Relaxed structures from a DFT study of gaseous c-C4H2F4; name: 3,3,4,4-tetrafluorocyclobutene

They can include metastable forms and fragments. An ion may have rearranged or come apart. Learned potentials proposed many of the starting structures.

The neutral form of the molecule with SMILES C1=CC(F)(F)C1(F)F (4 C, 4 F and 2 H atoms, singlet), relaxed in ωB97X-D3(BJ):
10
pbc="F F F"
C 1.085 -0.454 0.071
C 0.807 0.852 0.106
C -0.683 0.657 -0.028
F -1.436 1.054 1.02
F -1.254 1.154 -1.147
C -0.357 -0.876 -0.069
F -0.69 -1.503 -1.218
F -0.873 -1.599 0.948
H 1.996 -1.034 0.121
H 1.404 1.749 0.197

The cation of the molecule with SMILES C1=CC(F)(F)C1(F)F (4 C, 4 F and 2 H atoms, charge +1, doublet), relaxed in ωB97X-D3(BJ):
10
pbc="F F F"
C 1.12 0.144 0.091
C 0.23 1.106 -0.093
C -1.1 0.436 -0.148
F -1.7 0.247 -1.266
F -1.896 0.465 0.859
C 0.348 -1.13 0.15
F 0.119 -1.713 1.27
F 0.313 -1.927 -0.855
H 2.201 0.194 0.187
H 0.364 2.179 -0.194

The anion of the molecule with SMILES C1=CC(F)(F)C1(F)F (4 C, 4 F and 2 H atoms, charge -1, doublet), relaxed in ωB97X-D3(BJ):
10
pbc="F F F"
C -0.924 0.812 0.117
C 0.495 1.127 0.071
C 0.857 -0.293 0.035
F 1.446 -0.872 1.162
F 1.672 -0.762 -0.992
C -0.658 -0.612 -0.118
F -1.162 -1.553 0.773
F -0.997 -1.168 -1.354
H -1.801 1.376 -0.184
H 1.071 1.946 0.49

The neutral form of the molecule with SMILES F[C]1C=CC1(F)F (4 C, 3 F and 2 H atoms, doublet), relaxed in ωB97X-D3(BJ):
9
pbc="F F F"
F 0.434 -1.824 1.349
C 0.274 -0.728 0.638
C 0.857 0.52 0.616
C 0.043 0.976 -0.44
C -0.67 -0.369 -0.501
F -1.994 -0.369 -0.209
F -0.532 -1.079 -1.647
H 1.646 0.981 1.194
H -0.059 1.891 -0.999

The cation of the molecule with SMILES F[C]1C=CC1(F)F (4 C, 3 F and 2 H atoms, charge +1, singlet), relaxed in ωB97X-D3(BJ):
9
pbc="F F F"
F 0.453 -1.764 1.319
C 0.267 -0.732 0.631
C 0.864 0.541 0.612
C 0.041 0.936 -0.418
C -0.705 -0.398 -0.516
F -1.988 -0.371 -0.189
F -0.526 -1.083 -1.636
H 1.654 1.013 1.18
H -0.061 1.859 -0.982

The anion of the molecule with SMILES F[C]1C=CC1(F)F (4 C, 3 F and 2 H atoms, charge -1, singlet), relaxed in ωB97X-D3(BJ):
9
pbc="F F F"
F 0.678 -1.882 1.024
C 0.01 -0.613 0.938
C 0.836 0.53 0.597
C 0.121 0.925 -0.508
C -0.683 -0.34 -0.418
F -2.064 -0.194 -0.445
F -0.441 -1.295 -1.389
H 1.693 0.967 1.106
H -0.15 1.902 -0.905

The neutral form of the molecule with SMILES FC1(F)[C]=CC1(F)F (4 C, 4 F and 1 H atoms, doublet), relaxed in ωB97X-D3(BJ):
9
pbc="F F F"
F -1.268 -1.125 1.201
C -0.802 -0.639 0.043
F -1.067 -1.527 -0.923
C -1.1 0.814 -0.258
C 0.145 1.27 -0.223
C 0.681 -0.109 0.084
F 1.488 -0.65 -0.853
F 1.286 -0.255 1.281
H 0.637 2.222 -0.353

The cation of the molecule with SMILES FC1(F)[C]=CC1(F)F (4 C, 4 F and 1 H atoms, charge +1, singlet), relaxed in ωB97X-D3(BJ):
9
pbc="F F F"
F 2.637 -0.124 0.945
C 1.893 0.031 -0.098
F 2.517 -0.071 -1.224
C 0.597 0.24 -0.022
C -0.679 0.591 0.053
C -1.654 -0.436 0.077
F -2.886 -0.18 0.14
F -1.384 -1.665 0.035
H -1.041 1.615 0.094

The anion of the molecule with SMILES FC1(F)[C]=CC1(F)F (4 C, 4 F and 1 H atoms, charge -1, singlet), relaxed in ωB97X-D3(BJ):
9
pbc="F F F"
F 1.373 0.236 -1.525
C 0.917 0.212 -0.225
F 1.986 -0.248 0.512
C 0.225 1.473 0.284
C -0.913 0.722 0.448
C -0.392 -0.577 -0.019
F -0.948 -1.151 -1.156
F -0.337 -1.639 0.875
H -1.91 0.972 0.807
